Relaxed surfaces of Al2Ge2O7 (C2/c)

Miller indices refer to the conventional cell with roughly a = 7.1 Å, b = 7.7 Å, c = 9.7 Å, beta = 110.6°. A slab's termination, or an adsorbate's site, needn't be the most stable one. Unless it was free, the lattice is the bulk crystal's, which may come from another functional.

A (11-1) slab with NH3 added as an adsorbate (Al8Ge8H3NO28), relaxed in r2SCAN with the first 28 atoms held:
48
Lattice="5.2726 0 0 2.5503 9.5092 0 0 0 23.3023" pbc="T T F"
O 5.633 6.967 5.748
O 3.331 9.255 5.772
O 4.294 2.2 5.957
O 2.341 4.705 6.124
Al 4.507 8.141 6.351
Al 3.65 3.659 6.668
Ge 5.212 0.95 6.769
Ge 6.349 5.718 6.766
O 4.98 4.726 7.376
O 1.353 1.767 7.451
O 4.209 0.18 7.993
O 4.282 7.822 7.991
O 6.94 6.5 8.229
O 3.374 3.23 8.408
Ge 1.907 2.394 8.96
Ge 3.109 7.089 8.988
Al 4.62 4.255 9.239
Al 3.969 0.031 9.746
O 6.157 3.563 9.661
O 3.941 5.801 9.842
O 2.418 1.081 10.017
O 2.696 8.365 10.131
O 5.127 1.144 10.672
O 5.405 8.429 10.785
O 3.882 3.709 10.96
O 1.666 5.946 11.142
Al 3.854 9.479 11.056
Al 3.203 5.254 11.563
Ge 5.92 7.121 11.838
Ge 4.64 2.379 11.861
O 4.456 6.287 12.386
O 0.811 2.979 12.634
O 3.659 9.273 12.78
O 3.497 1.596 12.87
O 2.828 4.816 13.382
O 6.449 7.777 13.363
Ge 1.474 3.818 14.034
Ge 2.627 8.563 13.982
Al 4.166 5.831 14.106
Al 3.229 1.264 14.554
O 5.502 4.86 14.688
O 3.533 7.298 14.836
O 4.715 0.341 15.003
O 2.303 2.704 15.076
H 4.69 8.67 15.639
N 2.183 0.169 15.818
H 1.217 0.5 15.901
H 2.642 0.292 16.715

A (11-1) slab with NH3 added as an adsorbate (Al8Ge8H3NO28), relaxed in r2SCAN with the first 28 atoms held:
48
Lattice="5.2726 0 0 2.5503 9.5092 0 0 0 23.3023" pbc="T T F"
O 5.633 6.967 5.748
O 3.331 9.255 5.772
O 4.294 2.2 5.957
O 2.341 4.705 6.124
Al 4.507 8.141 6.351
Al 3.65 3.659 6.668
Ge 5.212 0.95 6.769
Ge 6.349 5.718 6.766
O 4.98 4.726 7.376
O 1.353 1.767 7.451
O 4.209 0.18 7.993
O 4.282 7.822 7.991
O 6.94 6.5 8.229
O 3.374 3.23 8.408
Ge 1.907 2.394 8.96
Ge 3.109 7.089 8.988
Al 4.62 4.255 9.239
Al 3.969 0.031 9.746
O 6.157 3.563 9.661
O 3.941 5.801 9.842
O 2.418 1.081 10.017
O 2.696 8.365 10.131
O 5.127 1.144 10.672
O 5.405 8.429 10.785
O 3.882 3.709 10.96
O 1.666 5.946 11.142
Al 3.854 9.479 11.056
Al 3.203 5.254 11.563
Ge 4.634 2.396 11.807
Ge 5.864 7.063 11.825
O 0.809 3.007 12.497
O 4.402 6.298 12.466
O 3.4 1.592 12.623
O 1.264 0.011 13.017
O 6.604 7.78 13.189
O 2.828 4.703 13.366
Ge 1.422 3.737 13.956
Al 2.747 0.974 14.055
Ge 2.552 8.643 14.072
Al 4.032 5.769 14.298
O 5.563 4.863 14.651
O 4.151 0.219 14.881
O 2.01 2.369 14.895
O 3.513 7.421 14.853
H 3.258 4.047 16.132
N 3.28 5.065 16.077
H 2.335 5.411 16.223
H 3.847 5.407 16.844

A (11-1) slab with NH3 added as an adsorbate (Al8Ge8H3NO28), relaxed in r2SCAN with the first 28 atoms held:
48
Lattice="5.2726 0 0 2.5503 9.5092 0 0 0 23.3023" pbc="T T F"
O 5.633 6.967 5.748
O 3.331 9.255 5.772
O 4.294 2.2 5.957
O 2.341 4.705 6.124
Al 4.507 8.141 6.351
Al 3.65 3.659 6.668
Ge 5.212 0.95 6.769
Ge 6.349 5.718 6.766
O 4.98 4.726 7.376
O 1.353 1.767 7.451
O 4.209 0.18 7.993
O 4.282 7.822 7.991
O 6.94 6.5 8.229
O 3.374 3.23 8.408
Ge 1.907 2.394 8.96
Ge 3.109 7.089 8.988
Al 4.62 4.255 9.239
Al 3.969 0.031 9.746
O 6.157 3.563 9.661
O 3.941 5.801 9.842
O 2.418 1.081 10.017
O 2.696 8.365 10.131
O 5.127 1.144 10.672
O 5.405 8.429 10.785
O 3.882 3.709 10.96
O 1.666 5.946 11.142
Al 3.854 9.479 11.056
Al 3.203 5.254 11.563
Ge 4.688 2.423 11.805
Ge 5.948 7.122 11.843
O 4.459 6.322 12.423
O 0.863 3.084 12.461
O 3.509 1.661 12.723
O 1.282 0.015 13.069
O 6.865 7.872 13.055
O 2.833 4.73 13.408
Al 2.669 0.955 14.002
Ge 1.41 3.769 13.982
Al 4.108 5.813 14.131
Ge 2.599 8.67 14.285
O 5.483 4.843 14.659
O 3.881 0.043 14.929
O 1.924 2.359 14.876
O 3.421 7.205 14.905
N 0.996 0.037 15.991
H 1.026 1.059 16.004
H 4.47 9.159 16.179
H 2.906 9.221 16.706
